Relaxed crystal structures

Cs2MgNiCl6 (P-3m1), relaxed in r2SCAN+rVV10:
{"group": "P-3m1", "cell": {"a": 7.151, "c": 5.979}, "sites": [["Cs", "2d", "1/3", "2/3", 0.2511], ["Mg", "1a", 0, 0, 0], ["Ni", "1b", 0, 0, 0.5], ["Cl", "6i", 0.1563, 0.8437, 0.7412]]}

MgNi2F6 (P42/mnm), relaxed in r2SCAN+rVV10:
{"group": "P4_2/mnm", "cell": {"a": 4.622, "c": 9.16}, "sites": [["Mg", "2a", 0, 0, 0], ["Ni", "4e", 0, 0, 0.3332], ["F", "4f", 0.3016, 0.3016, 0], ["F", "8j", 0.3035, 0.3035, 0.3346]]}

K2MgNiF6 (P4/mmm), relaxed in r2SCAN+rVV10:
{"group": "P4/mmm", "cell": {"a": 3.978, "c": 15.891}, "sites": [["K", "1c", 0.5, 0.5, 0], ["K", "2h", 0.5, 0.5, 0.249], ["K", "1d", 0.5, 0.5, 0.5], ["Ni", "2g", 0, 0, 0.126], ["Mg", "2g", 0, 0, 0.3758], ["F", "1a", 0, 0, 0], ["F", "2g", 0, 0, 0.2514], ["F", "1b", 0, 0, 0.5], ["F", "4i", 0, 0.5, 0.1255], ["F", "4i", 0, 0.5, 0.3754]]}

MgNiP2S6 (C2/m), relaxed in r2SCAN+rVV10:
{"group": "C2/m", "cell": {"a": 5.926, "b": 10.262, "c": 13.468, "beta": 107.03}, "sites": [["Ni", "4g", 0, 0.3333, 0], ["Mg", "4h", 0, 0.3329, 0.5], ["P", "4i", 0.0562, 0, 0.0838], ["P", "4i", 0.0579, 0, 0.5854], ["S", "4i", 0.74, 0, 0.117], ["S", "8j", 0.2472, 0.1691, 0.1172], ["S", "4i", 0.7565, 0, 0.6274], ["S", "8j", 0.2499, 0.1644, 0.6277]]}

Mg3NiS4 (Pm-3m), relaxed in r2SCAN+rVV10:
{"group": "Pm-3m", "cell": {"a": 5.1}, "sites": [["Ni", "1a", 0, 0, 0], ["Mg", "3c", 0, 0.5, 0.5], ["S", "3d", 0.5, 0, 0], ["S", "1b", 0.5, 0.5, 0.5]]}

Mg3NiS4 (Pm-3m), relaxed in r2SCANh:
{"group": "Pm-3m", "cell": {"a": 5.117}, "sites": [["Ni", "1a", 0, 0, 0], ["Mg", "3c", 0, 0.5, 0.5], ["S", "3d", 0.5, 0, 0], ["S", "1b", 0.5, 0.5, 0.5]]}

Rb2MgNiCl6 (P4/mmm), relaxed in r2SCAN+rVV10:
{"group": "P4/mmm", "cell": {"a": 4.894, "c": 19.569}, "sites": [["Rb", "1c", 0.5, 0.5, 0], ["Rb", "2h", 0.5, 0.5, 0.2431], ["Rb", "1d", 0.5, 0.5, 0.5], ["Ni", "2g", 0, 0, 0.1215], ["Mg", "2g", 0, 0, 0.3719], ["Cl", "1a", 0, 0, 0], ["Cl", "2g", 0, 0, 0.2424], ["Cl", "1b", 0, 0, 0.5], ["Cl", "4i", 0, 0.5, 0.1215], ["Cl", "4i", 0, 0.5, 0.3716]]}

Tl2MgNiCl6 (P4/mmm), relaxed in r2SCAN+rVV10:
{"group": "P4/mmm", "cell": {"a": 4.862, "c": 19.458}, "sites": [["Tl", "1c", 0.5, 0.5, 0], ["Tl", "2h", 0.5, 0.5, 0.2419], ["Tl", "1d", 0.5, 0.5, 0.5], ["Ni", "2g", 0, 0, 0.1215], ["Mg", "2g", 0, 0, 0.3721], ["Cl", "1a", 0, 0, 0], ["Cl", "2g", 0, 0, 0.242], ["Cl", "1b", 0, 0, 0.5], ["Cl", "4i", 0, 0.5, 0.1214], ["Cl", "4i", 0, 0.5, 0.3714]]}

Rb2MgNiBr6 (P4/mmm), relaxed in r2SCAN+rVV10:
{"group": "P4/mmm", "cell": {"a": 5.199, "c": 20.785}, "sites": [["Rb", "1c", 0.5, 0.5, 0], ["Rb", "2h", 0.5, 0.5, 0.2417], ["Rb", "1d", 0.5, 0.5, 0.5], ["Ni", "2g", 0, 0, 0.1211], ["Mg", "2g", 0, 0, 0.3716], ["Br", "1a", 0, 0, 0], ["Br", "2g", 0, 0, 0.2415], ["Br", "1b", 0, 0, 0.5], ["Br", "4i", 0, 0.5, 0.1209], ["Br", "4i", 0, 0.5, 0.3709]]}

RbCl (Fm-3m), relaxed in r2SCAN+rVV10:
{"group": "Fm-3m", "cell": {"a": 6.547}, "sites": [["Rb", "4a", 0, 0, 0], ["Cl", "4b", 0.5, 0.5, 0.5]]}

Mg2NiNF3 (P4/mmm), relaxed in r2SCAN+rVV10:
{"group": "P4/mmm", "cell": {"a": 4.224, "c": 4.075}, "sites": [["Ni", "1c", 0.5, 0.5, 0], ["Mg", "2e", 0, 0.5, 0.5], ["N", "1d", 0.5, 0.5, 0.5], ["F", "2f", 0, 0.5, 0], ["F", "1b", 0, 0, 0.5]]}

Tl2MgNiCl6 (P-3m1), relaxed in r2SCAN+rVV10:
{"group": "P-3m1", "cell": {"a": 6.837, "c": 5.915}, "sites": [["Tl", "2d", "1/3", "2/3", 0.2689], ["Mg", "1a", 0, 0, 0], ["Ni", "1b", 0, 0, 0.5], ["Cl", "6i", 0.163, 0.837, 0.7406]]}

Tl2MgNiCl6 (P-3m1), relaxed in r2SCAN+rVV10:
{"group": "P-3m1", "cell": {"a": 6.87, "c": 11.508}, "sites": [["Tl", "1a", 0, 0, 0], ["Tl", "1b", 0, 0, 0.5], ["Tl", "2d", "1/3", "2/3", 0.2384], ["Ni", "2d", "1/3", "2/3", 0.882], ["Mg", "2d", "1/3", "2/3", 0.6225], ["Cl", "3e", 0.5, 0, 0], ["Cl", "3f", 0.5, 0, 0.5], ["Cl", "6i", 0.1718, 0.8282, 0.7584]]}

Rb2MgNiCl6 (P-3m1), relaxed in r2SCAN+rVV10:
{"group": "P-3m1", "cell": {"a": 6.939, "c": 5.937}, "sites": [["Rb", "2d", "1/3", "2/3", 0.2597], ["Mg", "1a", 0, 0, 0], ["Ni", "1b", 0, 0, 0.5], ["Cl", "6i", 0.1609, 0.8391, 0.7414]]}

Rb2MgNiCl6 (P-3m1), relaxed in r2SCAN+rVV10:
{"group": "P-3m1", "cell": {"a": 6.942, "c": 11.554}, "sites": [["Rb", "1a", 0, 0, 0], ["Rb", "1b", 0, 0, 0.5], ["Rb", "2d", "1/3", "2/3", 0.2425], ["Ni", "2d", "1/3", "2/3", 0.883], ["Mg", "2d", "1/3", "2/3", 0.6225], ["Cl", "3e", 0.5, 0, 0], ["Cl", "3f", 0.5, 0, 0.5], ["Cl", "6i", 0.1735, 0.8265, 0.7579]]}

Rb2MgNiBr6 (P-3m1), relaxed in r2SCAN+rVV10:
{"group": "P-3m1", "cell": {"a": 7.351, "c": 12.26}, "sites": [["Rb", "1a", 0, 0, 0], ["Rb", "1b", 0, 0, 0.5], ["Rb", "2d", "1/3", "2/3", 0.2417], ["Ni", "2d", "1/3", "2/3", 0.8811], ["Mg", "2d", "1/3", "2/3", 0.6253], ["Br", "3e", 0.5, 0, 0], ["Br", "3f", 0.5, 0, 0.5], ["Br", "6i", 0.1712, 0.8288, 0.7591]]}
